Relaxed surfaces of HfFeSi2 (Pbam)

Miller indices refer to the conventional cell with roughly a = 9.0 Å, b = 9.7 Å, c = 7.8 Å. A slab's termination, or an adsorbate's site, needn't be the most stable one. Unless it was free, the lattice is the bulk crystal's, which may come from another functional.

A (110) slab (24 Fe, 24 Hf and 48 Si atoms), relaxed in r2SCAN:
96
Lattice="7.737 0 0 0 13.209 0 0 0 27.1137" pbc="T T F"
Si 0 2.03 7.418
Si 3.868 1.905 7.805
Si 0 9.057 7.846
Hf 1.939 10.925 7.884
Hf 5.799 10.925 7.884
Hf 0 6.277 8.037
Fe 1.862 0.831 8.081
Fe 5.875 0.831 8.081
Si 2.666 6.35 8.064
Si 5.071 6.348 8.064
Si 3.869 9.06 8.269
Hf 1.892 3.662 8.469
Hf 5.845 3.661 8.469
Si 0 12.616 8.558
Si 3.869 12.696 8.671
Fe 1.874 8.353 9.11
Fe 5.863 8.353 9.109
Si 0 4.463 10.144
Hf 0 1.605 10.163
Si 2.699 1.616 10.189
Si 5.039 1.616 10.19
Si 3.869 4.599 10.186
Si 3.869 7.352 10.237
Fe 1.902 12.525 10.223
Fe 5.836 12.525 10.223
Fe 1.891 5.982 10.3
Fe 5.846 5.982 10.3
Hf 0 10.274 10.32
Si 0 7.463 10.38
Si 2.696 10.289 10.408
Si 5.041 10.289 10.408
Fe 1.931 3.572 11.357
Fe 5.806 3.572 11.357
Si 3.869 12.427 11.612
Si 0 12.508 11.767
Hf 1.911 8.26 12.077
Hf 5.826 8.26 12.077
Si 0 2.941 12.524
Si 3.869 2.975 12.482
Hf 0 5.641 12.546
Si 2.704 5.612 12.488
Si 5.034 5.612 12.488
Fe 1.933 11.215 12.527
Fe 5.805 11.214 12.527
Hf 1.901 0.903 12.74
Hf 5.836 0.903 12.74
Si 0 10.015 13.037
Si 3.869 10.083 13.075
Si 3.869 7.776 14.039
Si 0 7.844 14.077
Hf 1.901 3.747 14.373
Hf 5.836 3.747 14.373
Si 0 1.709 14.59
Si 3.869 1.675 14.631
Fe 1.933 6.644 14.586
Fe 5.805 6.645 14.587
Hf 0 12.218 14.568
Si 2.704 12.247 14.625
Si 5.034 12.247 14.625
Hf 1.911 9.599 15.037
Hf 5.826 9.599 15.037
Si 0 5.351 15.347
Si 3.869 5.432 15.502
Fe 1.931 1.078 15.757
Fe 5.806 1.078 15.757
Si 2.696 7.57 16.706
Si 5.041 7.57 16.706
Si 0 10.396 16.734
Hf 0 7.585 16.793
Fe 1.891 11.877 16.814
Fe 5.846 11.877 16.814
Si 3.869 0.051 16.928
Si 2.699 3.034 16.925
Si 5.039 3.034 16.924
Fe 1.902 5.334 16.891
Fe 5.836 5.334 16.891
Si 3.869 10.507 16.876
Si 0 0.188 16.97
Hf 0 3.045 16.95
Fe 1.874 9.506 18.004
Fe 5.863 9.507 18.005
Si 3.869 5.163 18.443
Hf 1.892 0.988 18.644
Hf 5.845 0.989 18.645
Si 0 5.243 18.556
Si 3.869 8.799 18.844
Fe 1.862 3.819 19.032
Fe 5.875 3.819 19.033
Si 2.666 11.509 19.05
Si 5.071 11.511 19.05
Hf 0 11.582 19.076
Hf 1.939 6.934 19.23
Hf 5.799 6.934 19.23
Si 3.868 2.745 19.308
Si 0 8.802 19.267
Si 0 2.62 19.695

A (100) slab (24 Fe, 24 Hf and 48 Si atoms), relaxed in r2SCAN:
96
Lattice="7.737 0 0 0 9.79 0 0 0 31.4092" pbc="T T F"
Hf 0 1.665 7.583
Si 2.676 1.737 7.641
Si 5.061 1.737 7.64
Hf 1.825 4.322 7.589
Hf 5.912 4.323 7.589
Si 0 8.676 7.839
Si 3.869 5.972 8.22
Si 0 6.114 8.303
Si 3.868 8.663 8.417
Fe 1.946 7.258 8.498
Fe 5.791 7.258 8.498
Fe 1.863 9.777 9.014
Fe 5.875 9.778 9.014
Si 3.869 3.674 9.333
Si 0 3.716 9.394
Fe 1.941 2.51 9.837
Fe 5.796 2.51 9.838
Si 3.868 1.068 9.992
Si 0 1.088 10.143
Hf 1.921 5.421 10.539
Hf 5.816 5.421 10.539
Hf 0 8.044 10.478
Si 2.689 8.083 10.586
Si 5.048 8.083 10.586
Hf 1.889 0.531 11.961
Hf 5.848 0.531 11.961
Hf 0 3.162 12.019
Si 2.701 3.185 12.062
Si 5.036 3.185 12.062
Si 0 5.96 12.358
Si 3.869 5.915 12.466
Fe 1.928 7.423 12.729
Fe 5.809 7.423 12.729
Si 0 8.649 13.128
Si 3.868 8.597 13.131
Fe 1.883 4.911 13.464
Fe 5.854 4.911 13.464
Si 0 1.159 13.844
Si 3.869 1.2 13.846
Fe 1.933 2.391 14.268
Fe 5.804 2.391 14.268
Si 3.869 3.906 14.41
Si 0 3.873 14.574
Si 2.703 6.643 14.89
Si 5.034 6.643 14.889
Hf 0 6.666 14.954
Hf 1.911 9.3 15.053
Hf 5.826 9.3 15.053
Hf 1.911 4.405 16.356
Hf 5.826 4.405 16.356
Si 2.703 1.748 16.52
Si 5.034 1.748 16.52
Hf 0 1.771 16.455
Si 0 8.768 16.835
Si 3.868 8.801 16.999
Fe 1.932 7.286 17.141
Fe 5.804 7.286 17.141
Si 0 6.054 17.565
Si 3.868 6.095 17.564
Fe 1.883 0.016 17.945
Fe 5.854 0.016 17.945
Si 3.869 3.702 18.278
Si 0 3.754 18.281
Fe 1.928 2.528 18.681
Fe 5.809 2.528 18.681
Si 3.868 1.02 18.943
Si 0 1.065 19.052
Si 2.701 8.08 19.347
Si 5.036 8.08 19.347
Hf 1.889 5.426 19.448
Hf 5.848 5.426 19.448
Hf 0 8.057 19.39
Si 2.689 3.188 20.824
Si 5.048 3.188 20.824
Hf 1.921 0.526 20.87
Hf 5.816 0.526 20.87
Hf 0 3.149 20.931
Si 0 5.983 21.266
Si 3.868 5.963 21.417
Fe 1.941 7.405 21.572
Fe 5.796 7.405 21.572
Si 0 8.611 22.015
Si 3.868 8.569 22.076
Fe 1.862 4.883 22.395
Fe 5.874 4.882 22.395
Fe 1.946 2.363 22.911
Fe 5.791 2.363 22.911
Si 3.869 3.768 22.993
Si 0 1.219 23.106
Si 3.868 1.077 23.19
Si 0 3.781 23.571
Hf 0 6.56 23.827
Si 2.676 6.632 23.769
Si 5.061 6.632 23.769
Hf 1.825 9.218 23.82
Hf 5.912 9.217 23.821

A (001) slab (24 Fe, 24 Hf and 48 Si atoms, net moment 4.4 μB), relaxed in r2SCAN:
96
Lattice="8.8676 0 0 0 9.79 0 0 0 30.474" pbc="T T F"
Si 7.691 1.543 7.492
Si 1.176 8.247 7.492
Si 8.591 3.702 7.619
Si 0.277 6.088 7.619
Si 1.396 1.871 8.606
Si 5.896 3.123 8.638
Si 2.971 6.667 8.638
Si 7.472 7.919 8.606
Fe 0 0 8.943
Hf 6.018 0.501 9.409
Fe 3.655 2.355 9.385
Fe 5.212 7.435 9.385
Hf 2.849 9.289 9.409
Hf 1.595 4.427 9.461
Fe 4.434 4.895 9.535
Hf 7.272 5.363 9.461
Fe 8.119 2.489 9.621
Fe 0.748 7.302 9.621
Si 7.793 0.989 11.342
Si 4.106 1.141 11.337
Hf 1.484 1.766 11.348
Hf 7.384 8.024 11.348
Si 4.762 8.649 11.337
Si 1.074 8.801 11.342
Hf 5.923 3.122 11.376
Si 8.53 3.767 11.42
Si 3.343 3.858 11.39
Si 5.525 5.932 11.39
Si 0.337 6.023 11.42
Hf 2.944 6.668 11.376
Fe 0 0 13.209
Hf 5.985 0.502 13.264
Fe 3.645 2.368 13.283
Fe 8.062 2.514 13.323
Hf 1.56 4.39 13.307
Fe 4.434 4.895 13.271
Hf 7.308 5.4 13.307
Fe 0.805 7.276 13.323
Fe 5.223 7.422 13.283
Hf 2.882 9.288 13.264
Si 1.396 1.733 14.05
Si 7.472 8.057 14.05
Si 5.834 3.146 14.08
Si 3.034 6.644 14.08
Si 7.938 1.005 15.221
Si 4.058 1.195 15.224
Si 8.492 3.7 15.25
Si 0.376 6.09 15.25
Si 4.81 8.595 15.224
Si 0.93 8.785 15.221
Si 3.504 3.89 15.253
Si 5.364 5.9 15.253
Si 1.4 1.749 16.394
Si 5.829 3.162 16.424
Si 3.038 6.628 16.424
Si 7.468 8.041 16.394
Fe 0 0 17.203
Hf 5.993 0.505 17.167
Fe 3.629 2.381 17.151
Fe 8.079 2.527 17.191
Hf 1.551 4.393 17.21
Hf 7.316 5.397 17.21
Fe 0.789 7.263 17.191
Fe 5.239 7.409 17.151
Hf 2.874 9.285 17.167
Fe 4.434 4.895 17.265
Si 7.776 1.037 19.084
Si 4.096 1.128 19.054
Hf 1.489 1.773 19.098
Hf 5.917 3.129 19.126
Si 8.539 3.754 19.137
Si 3.36 3.906 19.132
Si 5.508 5.884 19.132
Si 0.328 6.036 19.137
Hf 2.95 6.661 19.126
Hf 7.378 8.017 19.098
Si 4.771 8.662 19.054
Si 1.091 8.753 19.084
Fe 0 0 20.939
Fe 3.685 2.407 20.852
Fe 5.182 7.384 20.852
Hf 6.029 0.468 21.013
Hf 2.839 9.322 21.013
Fe 8.089 2.54 21.089
Hf 1.584 4.394 21.065
Hf 7.283 5.396 21.065
Fe 0.778 7.25 21.089
Fe 4.434 4.895 21.531
Si 1.463 1.772 21.836
Si 7.405 8.018 21.836
Si 5.83 3.024 21.868
Si 3.038 6.766 21.868
Si 4.157 1.193 22.855
Si 4.71 8.597 22.855
Si 3.258 3.352 22.981
Si 5.61 6.438 22.981

A (010) slab (24 Fe, 24 Hf and 48 Si atoms, net moment 0.3 μB), relaxed in r2SCAN:
96
Lattice="7.737 0 0 0 8.8676 0 0 0 34.4364" pbc="T T F"
Fe 2.019 7.842 7.708
Fe 5.724 7.844 7.691
Si 2.675 5.655 8.115
Si 5.038 5.677 8.131
Hf 7.73 5.965 8.153
Si 0 8.599 8.569
Si 3.873 8.799 8.651
Si 0.001 3.403 9.022
Si 3.868 3.52 9.303
Hf 1.87 1.574 9.418
Hf 5.869 1.575 9.42
Fe 1.871 4.397 9.902
Fe 5.866 4.401 9.892
Hf 1.937 7.294 10.33
Hf 5.803 7.3 10.335
Si 3.871 5.476 10.946
Si 7.736 5.516 10.896
Si 0.002 0.328 10.992
Si 3.869 0.344 11.088
Hf 0.001 2.945 11.697
Si 2.699 3.018 11.659
Si 5.04 3.021 11.656
Fe 1.925 0.807 12.215
Fe 5.814 0.807 12.216
Fe 1.932 5.233 12.405
Fe 5.805 5.233 12.401
Hf 0.001 7.389 13
Si 2.697 7.484 13.016
Si 5.041 7.482 13.018
Si 3.87 4.831 13.582
Si 7.736 4.795 13.637
Si 3.868 0.955 13.729
Si 0.001 1.078 13.736
Hf 1.905 2.886 14.289
Hf 5.833 2.885 14.288
Fe 1.895 0.015 14.764
Fe 5.843 0.014 14.763
Hf 1.906 6.002 15.272
Hf 5.832 6.002 15.273
Si 0 7.801 15.794
Si 3.869 7.949 15.772
Si 0 4.104 15.926
Si 3.869 4.072 15.967
Si 2.702 1.414 16.512
Si 5.036 1.414 16.511
Hf 0 1.495 16.533
Fe 1.933 3.658 17.154
Fe 5.804 3.658 17.154
Fe 1.933 8.091 17.282
Fe 5.804 8.092 17.282
Si 2.701 5.848 17.926
Si 5.035 5.848 17.925
Hf 0 5.929 17.904
Si 0 8.538 18.511
Si 3.868 8.506 18.469
Si 0 3.367 18.642
Si 3.868 3.515 18.665
Hf 1.905 1.568 19.164
Hf 5.831 1.569 19.164
Fe 1.894 4.448 19.673
Fe 5.842 4.449 19.672
Hf 1.904 7.319 20.148
Hf 5.832 7.32 20.147
Si 3.869 5.389 20.708
Si 7.736 5.511 20.701
Si 0.001 0.361 20.8
Si 3.867 0.398 20.855
Si 2.696 3.048 21.419
Hf 7.736 2.956 21.436
Si 5.04 3.051 21.42
Fe 1.932 0.799 22.035
Fe 5.805 0.799 22.031
Fe 1.923 5.241 22.221
Fe 5.812 5.24 22.222
Hf -0.001 7.379 22.739
Si 2.697 7.455 22.78
Si 5.038 7.451 22.777
Si 3.868 4.778 23.348
Si 7.735 4.762 23.444
Si 3.866 1.042 23.49
Si 0.001 1.082 23.54
Hf 1.934 2.866 24.101
Hf 5.8 2.86 24.106
Fe 1.871 8.835 24.544
Fe 5.866 8.831 24.535
Hf 1.868 6.009 25.016
Hf 5.866 6.008 25.018
Si 3.869 7.954 25.133
Si 7.736 7.837 25.414
Si 3.864 4.365 25.785
Si 0 4.165 25.867
Si 2.699 1.243 26.305
Si 5.062 1.221 26.321
Hf 0.007 1.531 26.283
Fe 2.013 3.41 26.746
Fe 5.718 3.408 26.728
